Relaxed surfaces of MgCu4Sn (F-43m)

Miller indices refer to the conventional cell with roughly a = 7.0 Å. A slab's termination, or an adsorbate's site, needn't be the most stable one. Unless it was free, the lattice is the bulk crystal's, which may come from another functional.

A (110) slab with Cl added as an adsorbate (1 Cl, 12 Cu, 3 Mg and 3 Sn atoms), relaxed in RPBE with the first 11 atoms held:
19
Lattice="5.0664 0 0 0 7.165 0 0 0 21.9091" pbc="T T F"
Cu 0 2.921 6.161
Sn 0 5.479 7.051
Cu 1.255 0.885 7.185
Cu 3.811 0.885 7.185
Mg 2.533 3.548 7.255
Cu 2.533 6.185 8.329
Cu 0 2.62 8.504
Sn 2.533 1.674 9.705
Cu 1.258 4.48 9.705
Cu 3.808 4.48 9.705
Mg 0 7.006 9.705
Cu 0.006 2.693 11.006
Cu 2.496 6.086 11.127
Cu 1.213 0.826 12.134
Cu 3.798 0.777 12.06
Sn 5.043 5.384 12.23
Mg 2.418 3.467 12.376
Cu 4.874 2.64 13.417
Cl 3.061 3.126 14.733

A (110) slab with Cl added as an adsorbate (1 Cl, 12 Cu, 3 Mg and 3 Sn atoms), relaxed in RPBE with the first 11 atoms held:
19
Lattice="5.0664 0 0 0 7.165 0 0 0 21.9091" pbc="T T F"
Cu 0 2.921 6.161
Sn 0 5.479 7.051
Cu 1.255 0.885 7.185
Cu 3.811 0.885 7.185
Mg 2.533 3.548 7.255
Cu 2.533 6.185 8.329
Cu 0 2.62 8.504
Sn 2.533 1.674 9.705
Cu 1.258 4.48 9.705
Cu 3.808 4.48 9.705
Mg 0 7.006 9.705
Cu 0 2.679 10.991
Cu 2.533 6.107 11.11
Cu 1.236 0.803 12.112
Cu 3.831 0.803 12.112
Sn 0 5.377 12.244
Mg 2.533 3.493 12.266
Cu 0 2.721 13.414
Cl 2.533 2.911 14.595

A (110) slab with OH added as an adsorbate (12 Cu, 1 H, 3 Mg, 1 O and 3 Sn atoms), relaxed in RPBE with the first 11 atoms held:
20
Lattice="5.0664 0 0 0 7.165 0 0 0 21.9091" pbc="T T F"
Cu 0 2.921 6.161
Sn 0 5.479 7.051
Cu 1.255 0.885 7.185
Cu 3.811 0.885 7.185
Mg 2.533 3.548 7.255
Cu 2.533 6.185 8.329
Cu 0 2.62 8.504
Sn 2.533 1.674 9.705
Cu 1.258 4.48 9.705
Cu 3.808 4.48 9.705
Mg 0 7.006 9.705
Cu 0.017 2.673 10.982
Cu 2.48 6.076 11.136
Cu 3.79 0.76 12.048
Cu 1.207 0.825 12.156
Sn 5.028 5.386 12.216
Mg 2.352 3.469 12.479
Cu 4.837 2.625 13.38
O 3.185 3.238 14.288
H 2.801 2.586 14.895

A (110) slab with OH added as an adsorbate (12 Cu, 1 H, 3 Mg, 1 O and 3 Sn atoms), relaxed in RPBE with the first 11 atoms held:
20
Lattice="5.0664 0 0 0 7.165 0 0 0 21.9091" pbc="T T F"
Cu 0 2.921 6.161
Sn 0 5.479 7.051
Cu 1.255 0.885 7.185
Cu 3.811 0.885 7.185
Mg 2.533 3.548 7.255
Cu 2.533 6.185 8.329
Cu 0 2.62 8.504
Sn 2.533 1.674 9.705
Cu 1.258 4.48 9.705
Cu 3.808 4.48 9.705
Mg 0 7.006 9.705
Cu 0 2.669 10.98
Cu 2.533 6.112 11.1
Cu 1.235 0.797 12.115
Cu 3.832 0.797 12.115
Sn 0 5.382 12.235
Mg 2.533 3.496 12.31
Cu 0 2.718 13.389
O 2.533 3.069 14.201
H 2.533 3.72 14.92

A (110) slab (12 Cu, 3 Mg and 3 Sn atoms), relaxed in RPBE with the first 11 atoms held:
18
Lattice="5.0664 0 0 0 7.165 0 0 0 21.9091" pbc="T T F"
Cu 0 2.921 6.161
Sn 0 5.479 7.051
Cu 1.255 0.885 7.185
Cu 3.811 0.885 7.185
Mg 2.533 3.548 7.255
Cu 2.533 6.185 8.329
Cu 0 2.62 8.504
Sn 2.533 1.674 9.705
Cu 1.258 4.48 9.705
Cu 3.808 4.48 9.705
Mg 0 7.006 9.705
Cu 0.002 2.612 10.903
Cu 2.534 6.177 11.091
Mg 2.531 3.539 12.149
Cu 1.253 0.88 12.218
Cu 3.808 0.884 12.217
Sn 0 5.466 12.337
Cu 5.065 2.91 13.248
